Relaxed surfaces of IrSn4 (P3121)

Miller indices refer to the conventional cell with roughly a = 6.8 Å, c = 8.6 Å. A slab's termination, or an adsorbate's site, needn't be the most stable one. Unless it was free, the lattice is the bulk crystal's, which may come from another functional.

A (10-11) slab (9 Ir and 36 Sn atoms), relaxed in r2SCAN with the first 15 atoms held:
45
Lattice="6.8485 0 0 3.4243 10.4609 0 0 0 27.7688" pbc="T T F"
Sn 3.136 4.019 12.046
Sn 7.775 6.262 12.316
Sn 4.695 7.349 12.272
Sn 6.756 9.447 12.754
Ir 2.357 1.504 13.165
Ir 5.558 4.918 13.271
Ir 9.206 8.332 13.377
Sn 6.756 0.39 13.789
Sn 7.775 3.575 14.226
Sn 4.695 2.487 14.27
Sn 3.136 5.818 14.497
Sn 2.59 0.442 15.705
Sn 6.014 6.032 15.723
Sn 4.001 8.468 15.714
Sn 7.731 8.468 15.714
Sn 6.748 7.145 7.188
Sn 4.354 9.503 7.531
Sn 4.778 0.38 7.655
Sn 7.059 2.572 7.862
Sn 3.468 3.665 8.495
Ir 5.872 4.849 8.458
Ir 8.92 8.363 8.503
Ir 2.386 1.17 8.602
Sn 4.331 6.897 9.283
Sn 8.266 5.775 9.369
Sn 6.516 9.111 9.626
Sn 0.874 1.362 10.849
Sn 3.988 1.396 10.84
Sn 5.965 3.778 10.85
Sn 9.447 9.399 10.878
Sn 6.579 0.68 17.003
Sn 4.383 2.87 17.207
Sn 8.097 3.963 17.21
Sn 3.297 6.068 17.788
Ir 9.247 8.628 17.946
Ir 2.131 1.521 18.18
Ir 5.775 4.965 18.236
Sn 6.882 7.449 18.628
Sn 4.778 9.448 19.121
Sn 4.393 0.265 19.184
Sn 6.54 2.519 19.598
Sn 2.6 3.162 20.247
Sn 4.355 5.48 20.612
Sn 7.277 5.299 20.733
Sn 9.378 8.043 20.714
